Relaxed structures from a DFT study of the Σ37 (743)[-111] symmetric tilt grain boundary in fcc Rh

They can include metastable forms and reference structures, such as a clean host or a free molecule. Learned potentials proposed many of the starting structures, and made any amorphous part.

One form of the boundary (Rh108), relaxed in r2SCAN:
108
Lattice="6.5829 0 0 -2.1943 9.438 0 0 0 24.3812" pbc="T T T"
Rh 3.834 3.393 0.097
Rh 3.838 0.702 0.319
Rh 1.643 7.436 0.551
Rh 1.646 4.793 0.783
Rh 1.641 2.139 0.965
Rh -0.555 8.858 1.2
Rh -0.538 6.166 1.48
Rh -0.543 3.528 1.696
Rh 6.023 0.845 1.875
Rh 3.839 7.562 2.116
Rh 3.863 4.919 2.355
Rh 3.841 2.253 2.485
Rh 1.649 8.958 2.732
Rh 1.671 6.294 3.035
Rh 1.649 3.658 3.233
Rh 1.631 0.981 3.351
Rh -0.558 7.681 3.637
Rh -0.519 5.054 4.015
Rh -0.528 2.384 4.131
Rh 3.873 9.108 4.249
Rh 3.836 3.789 4.739
Rh 3.884 6.466 4.692
Rh 3.803 1.113 4.801
Rh 1.507 7.655 5.245
Rh 1.684 5.128 5.538
Rh 1.7 2.461 5.575
Rh -0.468 9.27 5.615
Rh 4.991 2.461 6.633
Rh 2.824 9.27 6.594
Rh 4.976 5.128 6.671
Rh 4.799 7.655 6.963
Rh 0.512 1.113 7.408
Rh 0.545 3.789 7.469
Rh 0.592 6.466 7.516
Rh 0.582 9.108 7.96
Rh 2.763 2.384 8.078
Rh 2.772 5.054 8.193
Rh 2.733 7.681 8.571
Rh 4.923 0.981 8.858
Rh 4.94 3.658 8.976
Rh 4.962 6.294 9.174
Rh -1.642 8.958 9.476
Rh 0.55 2.253 9.723
Rh 0.572 4.919 9.853
Rh 0.547 7.562 10.093
Rh 2.732 0.845 10.334
Rh 2.749 3.528 10.512
Rh 2.753 6.166 10.729
Rh 2.736 8.858 11.008
Rh 4.932 2.139 11.243
Rh 4.937 4.793 11.425
Rh -1.649 7.436 11.657
Rh 0.547 0.702 11.889
Rh 0.542 3.393 12.111
Rh 0.555 6.045 12.288
Rh 0.551 8.736 12.51
Rh 2.746 2.002 12.742
Rh 2.743 4.645 12.974
Rh 2.748 7.299 13.156
Rh 4.944 0.58 13.391
Rh 4.927 3.272 13.67
Rh 4.931 5.91 13.887
Rh -1.635 8.593 14.065
Rh 0.55 1.876 14.307
Rh 0.525 4.519 14.546
Rh 0.547 7.185 14.676
Rh 2.739 0.48 14.923
Rh 2.718 3.144 15.225
Rh 2.74 5.78 15.423
Rh 2.757 8.457 15.541
Rh 4.947 1.757 15.828
Rh 4.908 4.384 16.206
Rh 4.917 7.054 16.322
Rh 0.516 0.33 16.439
Rh 0.505 2.972 16.883
Rh 0.552 5.649 16.93
Rh 0.586 8.325 16.992
Rh 2.881 1.783 17.436
Rh 2.704 4.31 17.728
Rh 4.856 0.168 17.805
Rh 2.689 6.977 17.766
Rh 1.565 0.168 18.785
Rh -0.603 6.977 18.824
Rh -0.587 4.31 18.862
Rh -0.41 1.783 19.154
Rh 3.877 8.325 19.598
Rh 3.796 2.972 19.707
Rh 3.844 5.649 19.66
Rh 3.807 0.33 20.15
Rh 1.625 7.054 20.268
Rh 1.616 4.384 20.384
Rh 1.655 1.757 20.762
Rh -0.534 8.457 21.049
Rh -0.552 5.78 21.166
Rh -0.573 3.144 21.364
Rh 6.031 0.48 21.667
Rh 3.839 7.185 21.914
Rh 3.817 4.519 22.044
Rh 3.841 1.876 22.283
Rh 1.657 8.593 22.524
Rh 1.64 5.91 22.703
Rh 1.636 3.272 22.919
Rh 1.652 0.58 23.199
Rh -0.544 7.299 23.434
Rh -0.549 4.645 23.616
Rh 6.037 2.002 23.848
Rh 3.842 8.736 24.08
Rh 3.846 6.045 24.302

One form of the boundary (Rh214), relaxed in r2SCAN:
214
Lattice="8.7772 -9.438 0 4.3886 9.438 0 0 0 24.1952" pbc="T T T"
Rh 3.9 -0.655 0.08
Rh 10.474 -0.655 0.14
Rh 3.901 -3.333 0.304
Rh 10.478 -3.319 0.348
Rh 1.694 3.469 0.539
Rh 8.276 3.47 0.525
Rh 1.692 0.788 0.712
Rh 8.275 0.778 0.763
Rh 8.286 -1.917 1.025
Rh 6.097 7.512 0.955
Rh 6.1 4.838 1.216
Rh 8.298 -4.571 1.295
Rh 6.083 2.184 1.432
Rh 8.269 -7.254 1.461
Rh 6.1 -0.52 1.68
Rh 12.658 -0.518 1.665
Rh 6.118 -3.174 1.913
Rh 3.899 6.244 1.889
Rh 6.097 -5.842 2.067
Rh 3.896 3.584 2.052
Rh 3.906 0.89 2.228
Rh 10.479 0.872 2.325
Rh 3.932 -1.822 2.514
Rh 10.486 -1.803 2.594
Rh 10.481 -4.457 2.825
Rh 8.298 4.996 2.795
Rh 1.668 2.316 2.943
Rh 8.275 2.333 2.934
Rh 1.701 -0.36 3.062
Rh 8.272 -0.397 3.201
Rh 6.103 6.336 3.37
Rh 8.315 -3.044 3.591
Rh 8.302 -5.718 3.743
Rh 6.1 3.732 3.712
Rh 6.125 1.04 3.849
Rh 8.291 -8.429 3.868
Rh 3.875 7.78 4.204
Rh 6.08 -4.295 4.316
Rh 6.172 -1.631 4.269
Rh 3.896 5.107 4.303
Rh 3.862 2.434 4.374
Rh 10.416 2.476 4.395
Rh 3.923 -0.305 4.589
Rh 10.301 -0.47 4.829
Rh 10.51 -2.981 5.149
Rh 10.519 -5.657 5.19
Rh 3.988 -2.936 5.22
Rh 1.785 1.106 5.225
Rh 8.337 1.184 5.219
Rh 8.304 3.837 5.192
Rh 1.838 -1.523 5.27
Rh 4.982 1.166 6.246
Rh 11.524 1.154 6.225
Rh 7.15 -5.635 6.259
Rh 7.12 -2.961 6.318
Rh 4.939 3.796 6.272
Rh 4.654 6.356 6.432
Rh 6.981 -0.403 6.622
Rh 0.338 -0.315 6.805
Rh 9.265 -7.002 7.005
Rh 7.063 2.453 7.02
Rh 9.297 -4.326 7.08
Rh 9.34 -1.639 7.128
Rh 7.067 5.152 7.112
Rh 2.828 -1.674 7.481
Rh 2.722 1.003 7.634
Rh 9.29 1.008 7.611
Rh 2.708 3.71 7.746
Rh 9.296 3.726 7.71
Rh 4.95 -3.071 7.878
Rh 11.437 -3.043 7.977
Rh 4.905 -0.396 8.266
Rh 11.419 -0.419 8.265
Rh 7.062 -7.118 8.492
Rh 4.874 2.311 8.524
Rh 7.097 -4.445 8.617
Rh 4.886 4.977 8.673
Rh 7.115 -1.797 8.835
Rh 4.89 7.624 8.922
Rh 7.08 0.871 9.136
Rh 0.486 0.872 9.169
Rh 9.281 -5.862 9.356
Rh 7.082 3.581 9.369
Rh 9.279 -3.191 9.516
Rh 7.087 6.23 9.585
Rh 2.689 -0.511 9.818
Rh 9.249 -0.525 9.769
Rh 2.683 2.18 10.02
Rh 9.262 2.191 9.984
Rh 4.901 -4.576 10.161
Rh 2.693 4.845 10.203
Rh 4.898 -1.924 10.44
Rh 11.461 -1.938 10.423
Rh 4.879 0.776 10.709
Rh 11.451 0.769 10.672
Rh 7.076 -5.962 10.888
Rh 4.88 3.461 10.93
Rh 7.08 -3.304 11.076
Rh 4.884 6.106 11.141
Rh 7.073 -0.648 11.331
Rh 4.886 8.787 11.354
Rh 9.266 -7.392 11.565
Rh 7.068 2.041 11.569
Rh 9.269 -4.721 11.755
Rh 7.077 4.709 11.778
Rh 9.275 -2.046 11.95
Rh 2.701 -2.046 11.991
Rh 2.692 0.655 12.237
Rh 9.266 0.655 12.178
Rh 2.688 3.319 12.446
Rh 9.265 3.333 12.401
Rh 4.89 -3.47 12.623
Rh 11.472 -3.469 12.637
Rh 11.473 -0.788 12.809
Rh 4.891 -0.778 12.861
Rh 7.068 -7.512 13.053
Rh 4.88 1.917 13.123
Rh 7.066 -4.838 13.314
Rh 4.868 4.571 13.392
Rh 7.083 -2.184 13.529
Rh 4.897 7.254 13.559
Rh 0.507 0.518 13.763
Rh 7.066 0.52 13.778
Rh 9.266 -6.244 13.986
Rh 7.048 3.174 14.011
Rh 9.269 -3.584 14.149
Rh 7.069 5.842 14.164
Rh 9.26 -0.89 14.325
Rh 2.687 -0.872 14.423
Rh 9.234 1.822 14.612
Rh 2.68 1.803 14.692
Rh 4.868 -4.996 14.892
Rh 2.685 4.457 14.923
Rh 4.89 -2.333 15.031
Rh 11.498 -2.316 15.041
Rh 11.465 0.36 15.16
Rh 4.894 0.397 15.298
Rh 7.063 -6.336 15.468
Rh 4.851 3.044 15.689
Rh 7.066 -3.732 15.809
Rh 4.864 5.718 15.84
Rh 7.04 -1.04 15.946
Rh 4.874 8.429 15.966
Rh 9.291 -7.78 16.302
Rh 9.269 -5.107 16.4
Rh 6.994 1.631 16.367
Rh 7.086 4.295 16.413
Rh 2.75 -2.476 16.492
Rh 9.304 -2.434 16.471
Rh 9.243 0.305 16.686
Rh 2.865 0.47 16.927
Rh 2.656 2.981 17.247
Rh 4.862 -3.837 17.289
Rh 4.829 -1.184 17.317
Rh 11.381 -1.106 17.322
Rh 9.177 2.936 17.317
Rh 2.647 5.657 17.288
Rh 11.328 1.523 17.368
Rh 1.641 -1.154 18.323
Rh 8.184 -1.166 18.343
Rh 8.227 -3.796 18.369
Rh 6.046 2.961 18.416
Rh 6.016 5.635 18.357
Rh 8.512 -6.356 18.529
Rh 6.185 0.403 18.719
Rh 12.828 0.315 18.902
Rh 6.103 -2.453 19.118
Rh 3.901 7.002 19.102
Rh 6.099 -5.152 19.209
Rh 3.825 1.639 19.226
Rh 3.869 4.326 19.178
Rh 10.338 1.674 19.578
Rh 3.876 -1.008 19.709
Rh 10.444 -1.003 19.732
Rh 3.869 -3.726 19.808
Rh 10.457 -3.71 19.843
Rh 8.216 3.071 19.975
Rh 1.729 3.043 20.074
Rh 1.747 0.419 20.363
Rh 8.26 0.396 20.364
Rh 8.292 -2.311 20.621
Rh 6.103 7.118 20.589
Rh 6.069 4.445 20.715
Rh 8.28 -4.977 20.77
Rh 6.051 1.797 20.933
Rh 8.276 -7.624 21.02
Rh 6.086 -0.871 21.233
Rh 12.68 -0.872 21.267
Rh 6.084 -3.581 21.467
Rh 3.885 5.862 21.454
Rh 3.886 3.191 21.614
Rh 6.079 -6.23 21.683
Rh 3.916 0.525 21.866
Rh 10.477 0.511 21.916
Rh 3.903 -2.191 22.082
Rh 10.483 -2.18 22.118
Rh 10.473 -4.845 22.3
Rh 8.264 4.576 22.258
Rh 1.705 1.938 22.52
Rh 8.268 1.924 22.538
Rh 1.715 -0.769 22.77
Rh 8.287 -0.776 22.806
Rh 8.286 -3.461 23.027
Rh 6.09 5.962 22.986
Rh 8.282 -6.106 23.239
Rh 6.086 3.304 23.174
Rh 6.093 0.648 23.428
Rh 8.28 -8.787 23.451
Rh 6.097 -2.041 23.667
Rh 3.899 7.392 23.663
Rh 6.089 -4.709 23.875
Rh 3.897 4.721 23.852
Rh 3.89 2.046 24.047
Rh 10.465 2.046 24.089

One form of the boundary (Rh108), relaxed in r2SCAN:
108
Lattice="6.5829 0 0 -2.1943 9.438 0 0 0 24.4493" pbc="T T T"
Rh 2.863 4.839 0.144
Rh 2.849 2.18 0.353
Rh 0.656 8.921 0.563
Rh 0.663 6.24 0.796
Rh 0.665 3.584 0.97
Rh 0.665 0.893 1.157
Rh -1.514 7.61 1.441
Rh 5.051 4.977 1.727
Rh 5.023 2.325 1.867
Rh 2.845 9.082 2.002
Rh 2.867 6.342 2.306
Rh 2.857 3.728 2.656
Rh 2.862 1.039 2.798
Rh 0.662 7.771 3.078
Rh 0.651 5.113 3.227
Rh 0.603 2.444 3.312
Rh -1.537 9.13 3.519
Rh 5.046 3.817 4.146
Rh 5.092 1.128 4.182
Rh -1.437 6.507 4.181
Rh 2.957 7.913 4.234
Rh 1.633 1.158 5.228
Rh 1.6 3.802 5.245
Rh 1.306 6.384 5.397
Rh 1.426 9.136 5.787
Rh 3.75 2.456 5.972
Rh 3.745 5.14 6.06
Rh 3.844 7.766 6.481
Rh 5.954 1.016 6.631
Rh -0.634 3.721 6.73
Rh -0.664 6.37 7.01
Rh -0.666 9.046 7.298
Rh 1.529 2.323 7.51
Rh 1.548 4.984 7.654
Rh 1.55 7.634 7.92
Rh 3.727 0.886 8.166
Rh 3.747 3.578 8.36
Rh 3.729 6.222 8.582
Rh 3.718 8.936 8.834
Rh 5.927 2.192 9.023
Rh -0.645 4.85 9.216
Rh -0.654 7.505 9.461
Rh 1.534 0.78 9.71
Rh 1.541 3.474 9.925
Rh 1.536 6.127 10.129
Rh 1.535 8.797 10.373
Rh 3.733 2.05 10.576
Rh 3.729 4.713 10.792
Rh 3.734 7.391 11
Rh 5.928 0.663 11.234
Rh -0.659 3.334 11.448
Rh -0.654 5.975 11.669
Rh -0.652 8.653 11.856
Rh 1.542 1.926 12.098
Rh 1.526 4.599 12.369
Rh 1.539 7.258 12.578
Rh 3.733 0.517 12.788
Rh 3.726 3.198 13.02
Rh 3.724 5.854 13.195
Rh 3.723 8.545 13.382
Rh 5.902 1.828 13.666
Rh -0.662 4.461 13.951
Rh -0.634 7.113 14.091
Rh 1.543 0.356 14.227
Rh 1.521 3.096 14.53
Rh 1.532 5.71 14.881
Rh 1.527 8.399 15.023
Rh 3.726 1.667 15.303
Rh 3.738 4.325 15.452
Rh 3.785 6.994 15.537
Rh 5.926 0.308 15.744
Rh 5.826 2.931 16.406
Rh -0.658 5.621 16.37
Rh -0.703 8.31 16.407
Rh 1.432 1.525 16.459
Rh 2.788 5.636 17.47
Rh 2.756 8.28 17.453
Rh 3.083 3.054 17.622
Rh 2.963 0.302 18.012
Rh 0.638 6.982 18.196
Rh 0.643 4.298 18.285
Rh 0.544 1.672 18.706
Rh -1.566 8.422 18.856
Rh 5.023 5.717 18.955
Rh 5.052 3.068 19.234
Rh 5.054 0.392 19.523
Rh 2.86 7.115 19.735
Rh 2.841 4.454 19.878
Rh 2.839 1.804 20.145
Rh 0.662 8.552 20.39
Rh 0.642 5.86 20.585
Rh 0.659 3.216 20.807
Rh 0.671 0.502 21.059
Rh -1.539 7.246 21.248
Rh 5.034 4.588 21.441
Rh 5.043 1.933 21.685
Rh 2.855 8.658 21.935
Rh 2.847 5.964 22.149
Rh 2.853 3.311 22.354
Rh 2.854 0.641 22.597
Rh 0.656 7.388 22.8
Rh 0.659 4.725 23.016
Rh 0.655 2.046 23.225
Rh -1.54 8.775 23.458
Rh 5.047 6.104 23.673
Rh 5.043 3.463 23.893
Rh 5.041 0.785 24.081
Rh 2.847 7.512 24.322

One form of the boundary (Rh108), relaxed in r2SCAN:
108
Lattice="6.5829 0 0 -2.1943 9.438 0 0 0 24.4834" pbc="T T T"
Rh 1.537 3.984 0.113
Rh 1.537 1.288 0.328
Rh -0.647 8.045 0.558
Rh -0.65 5.38 0.783
Rh 5.92 2.719 1
Rh 5.934 0.044 1.229
Rh 3.739 6.789 1.455
Rh 3.738 4.095 1.688
Rh 3.741 1.414 1.891
Rh 1.548 8.178 2.113
Rh 1.546 5.514 2.328
Rh 1.518 2.836 2.489
Rh 1.541 0.118 2.741
Rh -0.648 6.897 3.007
Rh -0.656 4.232 3.235
Rh 5.942 1.565 3.456
Rh 3.728 8.319 3.672
Rh 3.731 5.632 3.906
Rh 3.736 2.967 4.076
Rh 3.761 0.251 4.323
Rh 1.565 7.027 4.582
Rh 1.585 4.332 4.696
Rh 1.668 1.663 4.817
Rh -0.642 8.481 5.216
Rh -0.707 5.755 5.417
Rh 5.679 3.084 5.717
Rh 5.863 0.369 5.88
Rh 3.83 7.188 6.017
Rh 3.193 3.277 6.701
Rh 3.029 0.444 6.973
Rh 0.938 1.929 7.09
Rh 0.808 4.527 7.074
Rh 0.708 7.221 7.089
Rh 2.869 5.78 7.801
Rh 2.846 8.513 7.99
Rh 5.08 1.77 8.07
Rh 5.049 4.431 8.273
Rh -1.51 7.138 8.521
Rh 0.65 0.315 8.914
Rh 0.637 3.105 9.225
Rh 0.652 5.747 9.318
Rh 0.657 8.412 9.454
Rh 2.86 1.663 9.595
Rh 2.865 4.296 9.935
Rh 2.864 6.988 10.175
Rh 5.039 0.243 10.37
Rh 5.015 2.912 10.582
Rh 5.048 5.583 10.784
Rh -1.528 8.254 11.034
Rh 0.648 1.508 11.305
Rh 0.651 4.209 11.55
Rh 0.654 6.886 11.722
Rh 2.854 0.119 11.907
Rh 2.846 2.769 12.127
Rh 2.851 5.454 12.355
Rh 2.851 8.15 12.57
Rh 5.036 1.393 12.8
Rh 5.039 4.058 13.024
Rh -1.531 6.719 13.242
Rh -1.546 9.394 13.47
Rh 0.65 2.649 13.697
Rh 0.651 5.343 13.93
Rh 0.648 8.024 14.133
Rh 2.841 1.26 14.354
Rh 2.842 3.924 14.57
Rh 2.87 6.602 14.731
Rh 2.848 9.32 14.983
Rh 5.037 2.541 15.248
Rh 5.044 5.206 15.477
Rh -1.553 7.873 15.698
Rh 0.66 1.119 15.914
Rh 0.657 3.806 16.148
Rh 0.652 6.471 16.318
Rh 0.627 9.187 16.565
Rh 2.823 2.411 16.824
Rh 2.803 5.106 16.938
Rh 2.721 7.775 17.059
Rh 5.03 0.957 17.457
Rh 5.095 3.683 17.659
Rh -1.29 6.354 17.959
Rh -1.475 9.069 18.122
Rh 0.558 2.25 18.259
Rh 1.196 6.161 18.943
Rh 1.359 8.994 19.215
Rh 3.681 2.217 19.331
Rh 3.58 4.911 19.315
Rh 3.45 7.509 19.332
Rh 1.519 3.658 20.042
Rh 1.543 0.925 20.231
Rh -0.692 7.668 20.312
Rh -0.661 5.007 20.515
Rh 5.899 2.3 20.762
Rh 3.739 9.123 21.155
Rh 3.751 6.333 21.467
Rh 3.737 3.691 21.56
Rh 3.731 1.026 21.696
Rh 1.529 7.775 21.837
Rh 1.523 5.142 22.176
Rh 1.524 2.45 22.417
Rh -0.65 9.195 22.612
Rh -0.627 6.526 22.824
Rh -0.659 3.855 23.026
Rh 5.917 1.184 23.276
Rh 3.74 7.93 23.547
Rh 3.738 5.229 23.792
Rh 3.734 2.552 23.963
Rh 1.535 9.319 24.149
Rh 1.543 6.669 24.369

The cleaved cell (Rh108), relaxed in r2SCAN:
108
Lattice="6.5829 0 0 -2.1943 9.438 0 0 0 37.3812" pbc="T T F"
Rh 2.816 9.298 6.9
Rh 5 2.495 7.11
Rh 4.986 5.134 7.307
Rh -1.643 7.847 7.511
Rh 0.568 1.091 7.714
Rh 0.56 3.765 7.917
Rh 0.527 6.445 8.105
Rh 0.547 9.115 8.282
Rh 2.728 2.366 8.472
Rh 2.734 5.028 8.695
Rh 2.724 7.674 8.912
Rh 4.923 0.942 9.198
Rh 4.927 3.644 9.431
Rh 4.934 6.312 9.63
Rh -1.63 8.984 9.873
Rh 0.565 2.241 10.093
Rh 0.569 4.922 10.288
Rh 0.567 7.599 10.508
Rh 2.755 0.846 10.725
Rh 2.745 3.52 10.93
Rh 2.75 6.192 11.129
Rh 2.745 8.875 11.388
Rh 4.934 2.12 11.604
Rh 4.923 4.789 11.83
Rh -1.651 7.449 12.052
Rh 0.549 0.699 12.256
Rh 0.533 3.379 12.49
Rh 0.546 6.045 12.689
Rh 0.553 8.734 12.905
Rh 2.746 1.99 13.137
Rh 2.736 4.64 13.371
Rh 2.749 7.299 13.555
Rh 4.949 0.575 13.788
Rh 4.93 3.266 14.065
Rh 4.927 5.913 14.285
Rh -1.631 8.601 14.465
Rh 0.555 1.872 14.707
Rh 0.526 4.516 14.928
Rh 0.547 7.183 15.072
Rh 2.741 0.476 15.327
Rh 2.72 3.136 15.616
Rh 2.739 5.773 15.818
Rh 2.76 8.45 15.942
Rh 4.949 1.749 16.22
Rh 4.907 4.377 16.601
Rh 4.914 7.047 16.724
Rh 0.514 0.328 16.839
Rh 0.503 2.973 17.277
Rh 0.549 5.647 17.323
Rh 0.584 8.321 17.391
Rh 2.887 1.789 17.838
Rh 2.702 4.312 18.125
Rh 4.856 0.169 18.204
Rh 2.686 6.976 18.163
Rh 1.565 0.169 19.177
Rh -0.606 6.976 19.219
Rh -0.589 4.312 19.256
Rh -0.405 1.789 19.543
Rh 3.876 8.321 19.99
Rh 3.795 2.973 20.104
Rh 3.841 5.647 20.058
Rh 3.806 0.328 20.542
Rh 1.623 7.047 20.657
Rh 1.616 4.377 20.78
Rh 1.657 1.749 21.161
Rh -0.531 8.45 21.439
Rh -0.552 5.773 21.563
Rh -0.572 3.136 21.766
Rh 6.033 0.476 22.055
Rh 3.838 7.183 22.309
Rh 3.817 4.516 22.453
Rh 3.846 1.872 22.674
Rh 1.661 8.601 22.916
Rh 1.635 5.913 23.097
Rh 1.638 3.266 23.316
Rh 1.658 0.575 23.593
Rh -0.542 7.299 23.827
Rh -0.556 4.64 24.01
Rh 6.037 1.99 24.244
Rh 3.844 8.734 24.476
Rh 3.838 6.045 24.693
Rh 3.825 3.379 24.891
Rh 3.841 0.699 25.125
Rh 1.64 7.449 25.33
Rh 1.632 4.789 25.551
Rh 1.643 2.12 25.778
Rh -0.546 8.875 25.993
Rh -0.541 6.192 26.252
Rh -0.546 3.52 26.451
Rh 6.046 0.846 26.656
Rh 3.858 7.599 26.873
Rh 3.86 4.922 27.093
Rh 3.856 2.241 27.288
Rh 1.661 8.984 27.508
Rh 1.643 6.312 27.751
Rh 1.635 3.644 27.95
Rh 1.632 0.942 28.183
Rh -0.567 7.674 28.47
Rh -0.557 5.028 28.686
Rh 6.019 2.366 28.91
Rh 3.838 9.115 29.099
Rh 3.818 6.445 29.276
Rh 3.851 3.765 29.465
Rh 3.86 1.091 29.667
Rh 1.648 7.847 29.871
Rh 1.695 5.134 30.074
Rh 1.709 2.495 30.271
Rh -0.476 9.298 30.482

The cleaved cell (Rh108, net moment 2.2 μB), relaxed in r2SCAN:
108
Lattice="6.5829 0 0 -2.1943 9.438 0 0 0 37.3812" pbc="T T F"
Rh 2.845 1.192 6.693
Rh 2.78 9.295 7.298
Rh 4.949 2.498 7.49
Rh 4.96 5.139 7.71
Rh -1.686 7.827 7.893
Rh 0.562 1.079 8.053
Rh 0.518 3.764 8.301
Rh 0.524 6.418 8.521
Rh 0.52 9.065 8.68
Rh 2.705 2.398 8.89
Rh 2.726 5.025 9.124
Rh 2.714 7.654 9.322
Rh 4.928 0.94 9.614
Rh 4.919 3.642 9.839
Rh 4.913 6.313 10.034
Rh -1.645 8.978 10.272
Rh 0.553 2.224 10.49
Rh 0.549 4.907 10.693
Rh 0.551 7.586 10.908
Rh 2.734 0.828 11.146
Rh 2.737 3.5 11.336
Rh 2.729 6.178 11.553
Rh 2.734 8.865 11.787
Rh 4.921 2.106 12.005
Rh 4.907 4.777 12.244
Rh -1.659 7.436 12.46
Rh 0.537 0.687 12.667
Rh 0.526 3.367 12.896
Rh 0.534 6.014 13.116
Rh 0.547 8.712 13.311
Rh 2.736 1.984 13.547
Rh 2.726 4.637 13.805
Rh 2.737 7.289 13.963
Rh 4.94 0.563 14.194
Rh 4.918 3.253 14.472
Rh 4.916 5.901 14.694
Rh -1.64 8.588 14.876
Rh 0.543 1.854 15.116
Rh 0.515 4.497 15.343
Rh 0.537 7.172 15.484
Rh 2.732 0.458 15.734
Rh 2.711 3.118 16.026
Rh 2.73 5.761 16.242
Rh 2.753 8.441 16.354
Rh 4.939 1.735 16.628
Rh 4.9 4.365 17.019
Rh 4.907 7.037 17.137
Rh 0.508 0.317 17.252
Rh 0.495 2.961 17.69
Rh 0.54 5.63 17.743
Rh 0.576 8.307 17.805
Rh 2.88 1.773 18.252
Rh 2.7 4.297 18.539
Rh 4.851 0.156 18.617
Rh 2.68 6.962 18.577
Rh 1.557 0.157 19.595
Rh -0.611 6.964 19.635
Rh -0.592 4.298 19.681
Rh 6.167 1.773 19.966
Rh 3.867 8.308 20.409
Rh 3.785 2.958 20.525
Rh 3.833 5.632 20.475
Rh 3.8 0.314 20.956
Rh 1.616 7.033 21.077
Rh 1.61 4.365 21.221
Rh 1.647 1.734 21.582
Rh -0.538 8.439 21.859
Rh -0.563 5.76 21.985
Rh -0.578 3.125 22.19
Rh 6.025 0.464 22.475
Rh 3.831 7.169 22.729
Rh 3.81 4.501 22.869
Rh 3.839 1.856 23.094
Rh 1.65 8.586 23.332
Rh 1.627 5.898 23.511
Rh 1.631 3.243 23.756
Rh 1.65 0.556 24.019
Rh -0.555 7.291 24.246
Rh -0.563 4.636 24.442
Rh 6.025 1.974 24.665
Rh 3.838 8.722 24.896
Rh 3.822 6.029 25.112
Rh 3.818 3.362 25.319
Rh 3.831 0.687 25.536
Rh 1.63 7.434 25.744
Rh 1.628 4.776 25.988
Rh 1.632 2.112 26.19
Rh -0.547 8.868 26.431
Rh -0.553 6.171 26.666
Rh -0.552 3.508 26.869
Rh 6.041 0.836 27.075
Rh 3.852 7.587 27.28
Rh 3.846 4.898 27.506
Rh 3.843 2.212 27.715
Rh 1.63 8.973 27.936
Rh 1.627 6.309 28.157
Rh 1.622 3.606 28.393
Rh 1.618 0.901 28.664
Rh -0.564 7.698 28.881
Rh -0.577 5.031 29.123
Rh 6.02 2.34 29.317
Rh 3.812 9.104 29.465
Rh 3.84 6.438 29.663
Rh 3.848 3.751 29.88
Rh 3.827 1.072 30.074
Rh 1.683 7.805 30.268
Rh 1.7 5.159 30.477
Rh 1.702 2.524 30.689
